Relaxed point defects in Sr11LaFe6Mo6O36 (P1)

Each is one defect in a periodic cell, named by the atoms that it adds and removes. Nearby atoms may have rearranged, and its site needn't be the most stable one. Unless it was free, the lattice is the bulk crystal's, which may come from another functional.

One interstitial O atom (Fe12La2Mo12O73Sr22, net moment 18 μB), relaxed in r2SCAN+U with the lattice free:
121
Lattice="-2.8757 9.324 0.0125 -11.1776 0.0391 -0.0278 -8.5677 21.0519 14.4113" pbc="T T T"
O -1.587 4.51 0.028
O -11.391 9.188 -0.009
Sr -14.011 9.311 0.027
O -5.896 9.092 0.064
Sr -8.475 9.326 0.054
Mo -8.47 5.923 0.642
Mo -2.865 5.928 0.701
Sr -8.408 2.442 1.151
Sr -2.84 2.445 1.248
O -5.515 2.645 1.325
O -10.993 2.672 1.325
O -12.539 6.979 1.428
O -9.705 7.279 1.378
O -4.095 7.296 1.375
O -6.955 6.91 1.452
Fe -5.7 8.41 1.827
Fe -11.272 8.454 1.77
O -8.623 4.864 2.221
O -3.031 4.904 2.291
O -4.312 9.918 2.35
Sr -11.24 5.047 2.44
O -9.914 9.917 2.352
Sr -5.664 5.005 2.466
O -7.163 9.64 2.478
O -12.738 9.66 2.458
Mo -14.088 11.013 3.045
Mo -8.514 10.986 3.066
Sr -8.475 7.648 3.621
Sr -14.034 7.675 3.627
O -15.442 12.368 3.637
O -9.859 12.33 3.683
O -11.111 7.755 3.786
O -5.495 7.77 3.794
O -12.699 12.078 3.799
O -7.109 12.07 3.763
Fe -11.307 13.56 4.235
Fe -5.714 13.55 4.262
O -10.031 15.041 4.604
O -12.841 14.744 4.698
O -7.251 14.732 4.697
O -15.62 15.042 4.656
O -14.268 10.04 4.78
O -8.654 10.02 4.782
Sr -11.317 10.15 4.803
Sr -5.718 10.159 4.843
Mo -14.125 16.106 5.413
Mo -8.531 16.098 5.4
Sr -14.142 12.711 5.964
Sr -8.549 12.671 5.955
O -5.579 12.821 6.102
O -11.169 12.881 6.105
O -15.404 17.459 6.133
O -7.063 17.141 6.243
O -12.65 17.181 6.199
O -9.813 17.432 6.154
Fe -16.947 18.634 6.627
Fe -11.36 18.61 6.629
O -8.647 15.007 6.966
O -14.197 15.085 7.045
O -10.138 10.532 7.121
O -7.276 10.82 7.1
O -12.881 10.865 7.103
Sr -11.376 15.232 7.095
Sr -16.886 15.263 7.144
O -7.415 19.828 7.243
Mo -11.305 11.841 7.784
Mo -5.762 11.842 7.817
Sr -14.163 17.772 8.407
Sr -8.6 17.805 8.419
O -12.453 13.192 8.5
O -6.866 13.232 8.453
O -15.285 12.813 8.553
O -9.669 12.781 8.556
O -16.787 18.071 8.557
O -11.358 18.102 8.576
Fe -8.614 14.443 8.847
Fe -14.124 14.347 9.045
O -10.08 15.747 9.144
O -7.154 15.897 9.323
O -15.622 15.554 9.456
O -12.795 15.875 9.456
O -14.363 20.11 9.527
O -8.867 20.165 9.583
La -16.93 20.302 9.711
La -11.393 20.267 9.826
Mo -16.962 16.888 10.181
Mo -11.34 16.884 10.162
O -11.783 23.534 10.738
O -18.232 18.278 10.836
Sr -19.586 22.822 10.82
O -16.822 22.926 10.842
O -9.895 17.869 10.897
Sr -14.218 22.735 10.89
O -15.508 17.864 10.955
O -12.638 18.216 10.956
O -10.866 22.451 11
Fe -14.149 19.443 11.458
Fe -8.565 19.449 11.466
O -18.438 20.835 11.847
O -14.275 25.117 11.846
O -15.718 20.523 11.873
O -12.872 20.83 11.879
O -20.033 25.152 11.862
Sr -16.966 25.28 11.997
O -10.12 20.362 12.094
Sr -11.418 25.431 12.186
Fe -16.958 21.927 12.61
Fe -11.359 21.803 12.815
O -18.25 23.343 13.243
Sr -19.81 27.972 13.213
Sr -14.29 27.884 13.29
O -15.435 22.986 13.354
O -12.632 23.285 13.386
O -11.255 27.872 13.416
O -16.936 27.996 13.42
O -9.861 22.92 13.552
Mo -19.799 24.43 13.813
Mo -14.177 24.412 13.804
O -18.555 25.962 14.231
O -15.753 25.621 14.286
O -12.963 25.939 14.314

One interstitial He atom (Fe12HeLa2Mo12O72Sr22, net moment 18 μB), relaxed in r2SCAN+U with the lattice free:
121
Lattice="-2.8707 9.3123 0.0473 -11.192 0.0283 -0.0002 -8.5941 21.0661 14.4309" pbc="T T T"
O -1.614 4.496 0.064
O -11.462 9.232 0.082
O -5.85 9.152 0.056
Sr -14.065 9.34 0.107
Sr -8.427 9.341 0.098
Mo -8.469 5.931 0.689
Mo -2.869 5.921 0.685
Sr -8.442 2.439 1.203
Sr -2.842 2.444 1.22
O -11.035 2.64 1.339
O -9.717 7.322 1.338
O -5.452 2.646 1.355
O -4.131 7.276 1.411
O -6.966 6.94 1.475
O -12.548 6.962 1.474
Fe -5.686 8.425 1.829
Fe -11.294 8.459 1.844
O -8.661 4.928 2.292
O -3.069 4.932 2.326
O -9.911 9.924 2.391
O -4.313 9.905 2.379
Sr -11.268 5.04 2.483
Sr -5.65 5.043 2.506
O -7.153 9.633 2.533
O -12.752 9.631 2.571
Mo -14.113 10.999 3.118
Mo -8.511 10.986 3.12
Sr -14.065 7.643 3.66
Sr -8.456 7.638 3.653
O -9.863 12.338 3.705
O -15.459 12.361 3.675
O -11.056 7.721 3.813
O -5.497 7.72 3.834
O -12.711 12.064 3.841
O -7.115 12.055 3.846
Fe -5.712 13.542 4.298
Fe -11.308 13.553 4.303
O -15.619 15.023 4.715
O -10.027 15.009 4.707
O -14.331 10.046 4.84
O -8.7 10.007 4.828
Sr -11.312 10.135 4.842
O -12.848 14.695 4.806
O -7.251 14.687 4.84
Sr -5.73 10.125 4.861
Mo -14.116 16.077 5.487
Mo -8.53 16.069 5.505
Sr -14.147 12.714 6.015
Sr -8.557 12.701 6.024
O -5.532 12.802 6.139
O -15.391 17.46 6.146
O -11.158 12.837 6.15
O -9.804 17.439 6.194
O -12.639 17.133 6.305
O -7.05 17.122 6.307
Fe -16.942 18.59 6.687
Fe -11.348 18.578 6.695
O -12.883 10.84 7.097
O -7.276 10.824 7.087
O -14.247 15.075 7.117
O -8.685 15.06 7.126
Sr -16.91 15.221 7.224
Sr -11.326 15.202 7.242
O -12.995 19.812 7.289
O -7.393 19.788 7.351
Mo -11.346 11.81 7.816
Mo -5.752 11.804 7.822
O -12.498 13.172 8.511
O -6.904 13.194 8.46
Sr -14.161 17.738 8.456
Sr -8.587 17.746 8.498
O -15.339 12.814 8.632
O -9.738 12.788 8.606
O -16.735 17.99 8.577
O -11.213 18.019 8.625
Fe -14.156 14.332 9.103
Fe -8.564 14.308 9.079
O -7.173 15.846 9.442
O -15.605 15.58 9.527
O -12.75 15.855 9.45
O -10.021 15.526 9.567
O -14.456 20.089 9.591
O -8.928 20.137 9.607
La -16.967 20.29 9.791
La -11.394 20.302 9.817
Mo -16.958 16.892 10.219
Mo -11.363 16.881 10.255
O -18.27 18.355 10.688
O -12.669 18.237 10.901
Sr -14.217 22.747 10.936
Sr -19.779 22.762 10.907
O -16.795 22.934 10.924
O -11.19 22.852 10.895
O -9.916 17.841 11.034
O -15.571 17.899 11.054
Fe -8.573 19.449 11.484
Fe -14.174 19.455 11.489
O -18.443 20.828 11.872
O -12.856 20.81 11.861
O -19.996 25.08 11.898
O -10.133 20.495 11.996
O -15.698 20.569 11.991
O -14.423 25.137 11.957
Sr -11.52 25.076 12.026
Sr -17.048 25.267 12.082
He -21.225 26.665 12.63
Fe -11.388 21.885 12.682
Fe -16.998 21.964 12.669
O -12.728 23.292 13.314
O -18.305 23.354 13.308
Sr -14.26 27.947 13.324
Sr -19.731 28.114 13.407
O -15.501 23.01 13.476
O -9.911 22.986 13.456
O -16.919 27.976 13.46
O -11.36 28.021 13.517
Mo -14.243 24.443 13.88
Mo -19.841 24.453 13.858
O -12.973 25.933 14.322
O -18.595 25.973 14.312
O -15.789 25.618 14.425

One interstitial S atom (Fe12La2Mo12O72SSr22, net moment 18 μB), relaxed in r2SCAN+U with the lattice free:
121
Lattice="-2.8089 9.2848 0.0132 -11.1949 -0.0467 -0.0461 -8.3961 20.954 14.5269" pbc="T T T"
O -11.084 9.106 0.028
Sr -13.933 9.24 0.041
O -9.966 4.716 0.099
O -4.347 4.762 0.065
Sr -8.447 9.22 0.09
O -5.291 9.06 0.166
Mo -8.419 5.851 0.648
Mo -2.808 5.894 0.749
Sr -8.394 2.399 1.185
O -6.868 6.964 1.201
Sr -2.758 2.388 1.336
O -11.354 2.473 1.277
O -12.463 6.925 1.255
O -5.803 2.637 1.38
O -9.639 7.144 1.516
O -4.038 7.105 1.642
Fe -11.201 8.354 1.805
Fe -5.607 8.346 1.891
O -2.704 4.837 2.317
O -8.27 4.886 2.29
O -12.699 9.574 2.329
O -7.109 9.639 2.288
Sr -11.192 4.966 2.448
Sr -5.624 5.009 2.454
O -9.851 9.766 2.589
O -4.243 9.762 2.726
Mo -13.992 10.901 3.081
Mo -8.419 10.918 3.09
O -12.559 12.081 3.444
O -6.97 12.049 3.613
Sr -13.946 7.578 3.695
Sr -8.411 7.552 3.689
O -11.28 7.633 3.808
O -5.786 7.654 3.8
O -15.314 12.189 3.836
O -9.739 12.172 3.904
Fe -11.206 13.441 4.282
Fe -5.581 13.495 4.317
O -12.712 14.694 4.61
O -7.129 14.718 4.577
Sr -11.207 10.084 4.824
O -8.248 9.981 4.857
O -13.789 10.073 4.883
Sr -5.615 10.075 4.89
O -15.52 14.848 4.869
O -9.912 14.816 4.944
Mo -13.983 15.974 5.466
Mo -8.379 16.008 5.451
Sr -8.301 12.593 5.932
O -11.612 12.515 6
O -12.468 17.123 6.034
O -6.865 17.224 5.966
Sr -14.091 12.533 6.062
O -5.725 12.733 6.155
O -15.239 17.274 6.325
O -9.631 17.288 6.344
Fe -16.767 18.493 6.683
Fe -11.183 18.477 6.692
O -10.05 10.47 7.105
O -4.469 10.516 7.144
O -13.866 14.985 7.109
O -8.075 15.092 7.066
Sr -11.241 15.124 7.17
Sr -16.735 15.153 7.21
O -10.039 19.942 7.516
O -15.643 19.913 7.565
O -9.78 13.153 7.726
Mo -11.193 11.795 7.768
Mo -5.65 11.784 7.925
O -15.19 12.77 8.456
Sr -14.012 17.684 8.511
Sr -8.381 17.701 8.494
O -6.769 13.116 8.633
O -11.409 17.826 8.618
O -16.956 17.878 8.592
O -12.362 13.023 8.68
Fe -8.512 14.301 8.814
Fe -14.009 14.211 9.111
O -9.872 15.601 9.268
O -15.478 15.475 9.426
O -7.02 15.814 9.596
O -12.649 15.653 9.721
La -16.802 20.123 9.746
O -13.752 20.084 9.657
O -8.302 20.113 9.709
La -11.208 19.94 9.884
O -12.005 22.232 10.078
Mo -16.824 16.736 10.264
Mo -11.175 16.682 10.274
O -15.314 17.855 10.792
O -9.73 17.85 10.793
Sr -19.356 22.611 10.93
O -16.813 22.731 10.932
O -18.061 18.069 11.13
Sr -14.204 22.508 11.069
O -12.434 18.016 11.17
S -11.004 22.923 11.19
Fe -13.975 19.305 11.541
Fe -8.383 19.393 11.608
O -15.584 20.402 11.847
O -10.04 20.265 12.003
O -19.519 25.027 11.981
O -13.793 24.953 11.984
Sr -16.821 25.139 12.106
O -18.344 20.655 12.202
O -12.753 20.583 12.348
Sr -11.218 25.507 12.261
Fe -16.799 21.757 12.759
Fe -11.229 21.61 13.031
O -15.254 22.889 13.361
O -9.628 22.896 13.366
Sr -14.044 27.733 13.427
Sr -19.601 27.777 13.36
O -18.037 23.14 13.5
O -16.976 27.726 13.495
O -11.287 27.771 13.568
O -12.505 22.965 13.826
Mo -19.624 24.244 13.914
Mo -13.972 24.245 13.963
O -15.541 25.517 14.281
O -9.932 25.538 14.399

One interstitial Co atom (CoFe12La2Mo12O72Sr22, net moment 17 μB), relaxed in r2SCAN+U with the lattice free:
121
Lattice="-2.8728 9.303 0.0264 -11.2497 0.0126 -0.0004 -8.6092 21.0096 14.4472" pbc="T T T"
O -5.951 9.252 0.038
O -1.514 4.548 0.179
O -7.107 4.606 0.194
Mo -8.504 5.89 0.636
Mo -2.861 5.919 0.667
O -4.237 7.263 1.137
O -9.795 7.391 1.145
Sr -8.439 2.394 1.197
Sr -2.867 2.432 1.199
O -10.986 2.566 1.3
O -5.401 2.592 1.315
O -12.654 7.002 1.491
O -7.157 7.109 1.534
Fe -5.625 8.441 1.811
Fe -11.416 8.486 1.763
Co -8.475 8.47 1.865
O -9.848 9.745 2.224
O -8.8 5.08 2.326
O -4.254 9.862 2.286
O -3.143 5.06 2.355
Sr -11.34 5.034 2.524
Sr -5.715 5.08 2.521
O -7.158 9.523 2.64
O -12.717 9.643 2.675
Mo -14.164 10.986 3.096
Mo -8.549 11.026 3.132
O -10.066 12.308 3.488
O -4.327 12.312 3.507
Sr -14.105 7.621 3.676
O -5.377 7.638 3.733
O -11.067 7.586 3.821
O -12.857 12.11 3.87
O -7.152 12.159 3.891
Sr -8.541 7.377 4.198
Fe -11.335 13.463 4.316
Fe -5.715 13.458 4.288
O -9.924 14.839 4.704
O -15.633 14.91 4.695
O -14.455 10.063 4.822
Sr -11.377 10.106 4.859
O -8.826 10.063 4.852
Sr -5.759 10.081 4.867
O -12.794 14.667 5.004
O -7.194 14.727 5.007
Mo -14.22 16.029 5.51
Mo -8.486 16.014 5.515
O -9.843 17.299 6.043
O -15.54 17.387 6.045
Sr -14.192 12.67 6.07
O -11.079 12.675 6.123
Sr -8.535 12.684 6.1
O -5.485 12.726 6.122
O -12.731 17.13 6.339
O -7.105 17.121 6.352
Fe -17.045 18.582 6.689
Fe -11.408 18.613 6.731
O -12.835 10.738 7.007
O -7.253 10.689 7.045
O -14.391 15.103 7.179
O -8.767 15.055 7.243
Sr -11.336 15.147 7.327
Sr -5.752 15.157 7.286
O -7.28 19.713 7.414
O -12.958 19.749 7.474
Mo -11.396 11.763 7.829
Mo -5.742 11.78 7.83
O -12.605 13.139 8.373
O -7.051 13.153 8.404
Sr -14.225 17.683 8.462
Sr -8.584 17.709 8.468
O -11.124 17.848 8.559
O -16.757 17.892 8.589
O -15.427 12.838 8.661
O -9.883 12.795 8.724
Fe -14.226 14.292 9.111
Fe -8.562 14.283 9.076
O -12.772 15.787 9.482
O -7.159 15.808 9.507
O -14.654 20.092 9.588
O -8.949 20.128 9.618
O -15.659 15.507 9.699
O -10.041 15.482 9.734
La -17.091 20.281 9.767
La -11.405 20.314 9.779
Mo -17.03 16.87 10.26
Mo -11.394 16.875 10.254
O -12.74 18.278 10.7
O -18.351 18.284 10.762
Sr -14.221 22.796 10.821
Sr -19.859 22.764 10.874
O -16.775 22.798 10.868
O -11.141 22.785 10.885
O -15.612 17.869 11.083
O -9.995 17.888 11.057
Fe -14.249 19.385 11.398
Fe -8.602 19.417 11.474
O -18.51 20.782 11.817
O -12.884 20.759 11.789
O -20.2 25.232 12.017
Sr -17.098 25.182 12.037
Sr -11.479 25.182 12.039
O -14.566 25.275 12.023
O -15.745 20.493 12.075
O -10.106 20.476 12.109
Fe -17.099 21.909 12.634
Fe -11.389 21.89 12.642
O -18.472 23.299 13.133
O -12.867 23.267 13.126
Sr -19.917 27.931 13.276
Sr -14.283 27.917 13.292
O -15.673 23.107 13.449
O -16.863 27.834 13.414
O -11.236 27.837 13.428
O -10.006 23.024 13.501
Sr -14.184 21.202 13.89
Mo -19.908 24.405 13.877
Mo -14.275 24.438 13.879
O -12.906 25.822 14.291
O -18.569 25.855 14.281
Sr -8.667 21.03 14.402
O -20.259 30.277 14.47

One interstitial C atom (CFe12La2Mo12O72Sr22, net moment 16 μB), relaxed in r2SCAN+U with the lattice free:
121
Lattice="-2.866 9.334 0.0576 -11.2119 0.0168 -0.0187 -8.5628 21.135 14.5928" pbc="T T T"
O -7.268 4.503 0.064
O -4.514 4.992 0.097
O -6.044 8.974 0.075
O -11.325 9.216 0.074
Sr -13.876 9.331 0.158
Sr -8.601 9.317 0.185
Mo -8.468 5.967 0.722
Mo -2.898 5.988 0.703
Sr -8.445 2.489 1.288
O -5.448 2.591 1.347
O -11.04 2.739 1.412
O -12.518 6.99 1.379
O -9.67 7.348 1.449
O -4.039 7.418 1.423
Sr -2.845 2.698 1.566
O -6.948 6.893 1.585
Fe -5.708 8.406 1.907
Fe -11.279 8.453 1.868
O -8.696 4.929 2.35
O -3.002 5.043 2.406
O -9.925 9.95 2.444
O -4.332 10.012 2.394
Sr -11.272 5.095 2.534
O -12.773 9.659 2.508
Sr -5.65 5.036 2.571
O -7.161 9.628 2.619
Mo -14.112 11.024 3.144
Mo -8.519 10.997 3.16
Sr -8.464 7.627 3.726
Sr -14.057 7.665 3.697
O -9.848 12.386 3.736
O -11.123 7.718 3.845
O -5.442 7.701 3.833
O -15.458 12.4 3.759
O -12.695 12.052 3.902
O -7.096 12.096 3.853
Fe -11.32 13.592 4.323
Fe -5.691 13.615 4.432
O -14.289 10.01 4.834
O -10.045 15.022 4.795
O -15.655 15.08 4.81
O -8.733 10.074 4.874
Sr -5.689 10.15 4.9
O -12.883 14.681 4.87
O -7.274 14.691 4.92
Sr -11.335 10.149 4.963
Mo -14.127 16.096 5.557
Mo -8.519 16.111 5.555
Sr -14.142 12.726 6.097
Sr -8.56 12.741 6.072
O -9.755 17.548 6.136
O -11.173 12.77 6.231
O -5.532 12.882 6.226
O -12.576 17.105 6.264
O -7.01 17.157 6.34
O -15.37 17.492 6.267
Fe -11.356 18.573 6.67
Fe -16.944 18.651 6.75
O -12.915 10.853 7.149
O -4.541 10.521 7.237
O -7.297 10.843 7.163
O -14.253 15.126 7.192
O -8.716 15.202 7.198
Sr -16.928 15.263 7.316
Sr -11.327 15.237 7.365
O -12.948 19.705 7.418
Mo -11.351 11.847 7.913
Mo -5.713 11.844 7.907
Sr -8.489 17.767 8.5
O -9.734 12.758 8.584
O -6.896 13.203 8.562
O -12.544 13.309 8.584
Sr -14.223 17.767 8.559
O -11.081 17.841 8.577
O -15.351 12.798 8.718
O -16.864 18.077 8.686
Fe -8.558 14.373 9.108
Fe -14.155 14.348 9.169
La -11.363 20.112 9.399
O -15.662 15.551 9.559
O -12.789 15.931 9.643
O -8.838 20.129 9.616
O -14.498 20.247 9.587
O -7.176 15.91 9.679
O -10.055 15.48 9.85
La -17.005 20.331 9.959
Mo -16.932 16.924 10.347
Mo -11.336 16.921 10.366
O -12.573 18.454 10.847
O -15.439 17.857 11.038
Sr -19.673 22.889 11.031
Sr -14.338 22.949 11.014
O -9.902 17.958 11.081
O -18.112 18.335 11.071
O -11.074 22.721 11.137
O -16.88 23.004 11.054
Fe -14.176 19.44 11.567
Fe -8.556 19.508 11.574
O -12.663 21.226 11.71
C -11.414 21.59 11.679
O -10.499 20.674 11.879
O -15.698 20.61 12.068
O -18.512 20.952 12.108
O -19.937 25.216 12.113
O -14.487 25.42 12.192
Sr -11.331 25.457 12.175
Sr -17.042 25.33 12.254
Fe -16.965 22.021 12.822
Sr -14.255 27.975 13.401
Sr -19.862 28.084 13.434
O -15.355 23.081 13.503
O -12.587 23.705 13.468
O -9.608 22.966 13.621
O -18.164 23.492 13.589
O -11.365 28.004 13.634
Fe -11.347 22.325 13.679
O -16.817 28.051 13.686
Mo -19.767 24.573 14.079
Mo -14.237 24.576 14.072
O -18.6 26.131 14.519
O -10.223 25.626 14.602
